Relaxed surfaces of Ho3Cd8 (R-3m)

Miller indices refer to the conventional cell with roughly a = 4.9 Å, c = 37.0 Å. A slab's termination, or an adsorbate's site, needn't be the most stable one. Unless it was free, the lattice is the bulk crystal's, which may come from another functional.

A (0001) slab (16 Cd and 6 Ho atoms), relaxed in r2SCAN with the first 8 atoms held:
22
Lattice="4.8628 0 0 0 8.4226 0 0 0 27.8206" pbc="T T F"
Cd 2.431 1.404 12.009
Cd 0 5.615 12.009
Ho 0 2.808 13.414
Ho 2.431 7.019 13.414
Cd 2.431 1.404 14.939
Cd 0 5.615 14.939
Cd 0 0 15.402
Cd 2.431 4.211 15.402
Cd 0 8.366 8.404
Ho 2.431 1.703 8.818
Ho 0 5.357 8.979
Cd 2.431 7.157 9.913
Cd 0 2.662 10.258
Cd 2.431 4.299 10.868
Cd 0 8.379 11.48
Ho 0 2.772 16.935
Ho 2.431 7.047 16.946
Cd 2.431 4.227 18.527
Cd 0 5.626 18.541
Cd 2.431 1.359 18.624
Cd 0 8.383 18.555
Cd 0 2.773 19.886

A (0001) slab (8 Cd and 3 Ho atoms), relaxed in r2SCAN with the first 4 atoms held:
11
Lattice="4.8628 0 0 -2.4314 4.2113 0 0 0 27.0848" pbc="T T F"
Cd 2.431 1.404 12.009
Ho 0 2.808 13.414
Cd 2.431 1.404 14.939
Cd 0 0 15.402
Cd 0 0 7.57
Ho 2.431 1.404 8.894
Cd 0 2.808 10.107
Cd 0 0 11.054
Ho 0 2.808 16.915
Cd 0 0 18.545
Cd 2.431 1.404 18.553

A (0 1 -1 11) slab (32 Cd and 12 Ho atoms), relaxed in r2SCAN with the first 22 atoms held:
44
Lattice="4.8628 0 0 2.4314 19.8546 0 0 0 24.5244" pbc="T T F"
Cd 2.431 0.502 10.317
Cd 4.863 13.467 10.726
Cd 2.431 15.239 10.686
Cd 2.431 8.145 10.841
Ho 4.863 10.029 10.939
Ho 4.863 17.214 10.896
Ho 4.863 2.843 10.981
Cd 2.431 11.913 11.036
Cd 2.431 4.818 11.192
Cd 4.863 6.591 11.151
Cd 2.431 19.556 11.56
Cd 2.431 17.081 12.964
Cd 4.863 11.964 13.333
Cd 2.431 10.192 13.373
Cd 4.863 4.87 13.488
Ho 2.431 13.939 13.543
Ho 2.431 6.754 13.586
Ho 4.863 19.423 13.628
Cd 4.863 8.638 13.684
Cd 4.863 1.543 13.839
Cd 2.431 3.315 13.798
Cd 4.863 16.281 14.207
Cd 4.863 18.492 7.901
Cd 4.863 11.459 7.977
Cd 4.861 4.306 8.142
Ho 4.863 0.691 8.322
Cd 4.86 8.18 8.294
Ho 2.431 13.323 8.285
Cd 4.862 15.312 8.278
Cd 2.432 17.081 8.36
Ho 2.428 6.229 8.5
Cd 2.43 10.006 8.562
Cd 2.431 2.954 8.795
Cd 4.863 13.828 15.73
Cd 4.864 6.777 15.962
Ho 4.866 10.554 16.024
Cd 2.432 1.471 16.246
Ho 4.863 3.46 16.239
Cd 2.434 8.603 16.23
Ho 2.432 16.091 16.202
Cd 2.431 19.556 16.164
Cd 2.433 12.476 16.382
Cd 2.431 5.324 16.548
Cd 4.863 18.145 16.624

A (01-18) slab (32 Cd and 12 Ho atoms), relaxed in r2SCAN with the first 15 atoms held:
44
Lattice="4.8628 0 0 0 16.7894 0 0 0 27.3108" pbc="T T F"
Cd 0 2.16 11.753
Cd 2.431 12.805 11.89
Cd 2.431 0.417 12.072
Ho 0 15.222 12.176
Ho 2.431 9.794 12.957
Cd 0 7.81 13.06
Cd 0 12.211 13.243
Cd 2.431 6.067 13.38
Cd 0 4.581 13.931
Ho 2.431 2.705 14.132
Cd 0 0.829 14.332
Cd 2.431 16.133 14.883
Cd 0 9.988 15.02
Cd 0 14.389 15.203
Ho 2.431 12.405 15.307
Cd 0 6.385 7.736
Cd 0 10.162 7.801
Ho 2.431 8.239 7.874
Cd 0 3.258 8.601
Cd 2.431 5.065 8.659
Cd 0 16.318 9.152
Ho 2.431 1.479 9.268
Cd 2.431 10.723 9.718
Ho 0 12.695 9.873
Cd 2.431 15.053 10.028
Cd 0 9.11 10.518
Ho 0 5.56 10.833
Cd 2.431 7.466 10.795
Cd 2.431 3.763 11.314
Ho 0 6.915 16.018
Cd 2.431 4.977 16.138
Cd 2.431 9.205 16.282
Cd 0 3.25 16.614
Cd 2.431 1.608 16.852
Ho 0 16.554 17.429
Cd 0 12.766 17.686
Cd 2.431 14.545 17.79
Cd 2.431 7.081 18.236
Ho 0 9.367 18.35
Cd 2.431 11.445 18.418
Ho 2.431 3.855 18.97
Cd 0 5.806 19.066
Cd 2.431 0.386 19.441
Cd 0 2.069 19.614

A (11-20) slab (40 Cd and 15 Ho atoms), relaxed in r2SCAN:
55
Lattice="8.4226 0 0 2.8075 12.4806 0 0 0 25.0656" pbc="T T F"
Cd 5.636 1.348 7.293
Cd 8.41 3.084 7.349
Cd 2.821 9.397 7.349
Cd 5.594 11.133 7.293
Ho 0 0 7.647
Cd 2.714 1.893 7.596
Cd 8.516 10.588 7.596
Cd 8.368 6.096 7.7
Cd 2.862 6.385 7.7
Ho 5.652 4.452 7.953
Ho 5.579 8.029 7.953
Ho 4.211 0 9.77
Ho 1.328 4.437 9.995
Ho 9.902 8.044 9.995
Cd 1.379 1.211 10.12
Cd 6.991 2.091 10.086
Cd 4.239 10.39 10.086
Cd 9.852 11.269 10.12
Cd 4.144 3.025 10.151
Cd 4.202 5.985 10.224
Cd 7.028 6.496 10.224
Cd 7.086 9.455 10.151
Ho 0 0 12.533
Cd 5.543 1.095 12.533
Cd 2.809 1.976 12.533
Cd 8.485 3.035 12.533
Ho 5.703 4.374 12.533
Cd 8.483 5.96 12.533
Cd 2.748 6.521 12.533
Ho 5.527 8.107 12.533
Cd 2.745 9.446 12.533
Cd 8.422 10.505 12.533
Cd 5.687 11.385 12.533
Cd 4.202 5.985 14.841
Cd 7.028 6.496 14.841
Cd 1.379 1.211 14.945
Cd 4.144 3.025 14.915
Cd 7.086 9.455 14.915
Cd 9.852 11.269 14.945
Cd 6.991 2.091 14.98
Cd 4.239 10.39 14.98
Ho 1.328 4.437 15.07
Ho 9.902 8.044 15.07
Ho 4.211 0 15.296
Ho 5.652 4.452 17.112
Ho 5.579 8.029 17.112
Ho 0 0 17.418
Cd 8.368 6.096 17.365
Cd 2.862 6.385 17.365
Cd 2.714 1.893 17.47
Cd 8.516 10.588 17.47
Cd 8.41 3.084 17.717
Cd 2.821 9.397 17.717
Cd 5.636 1.348 17.772
Cd 5.594 11.133 17.772
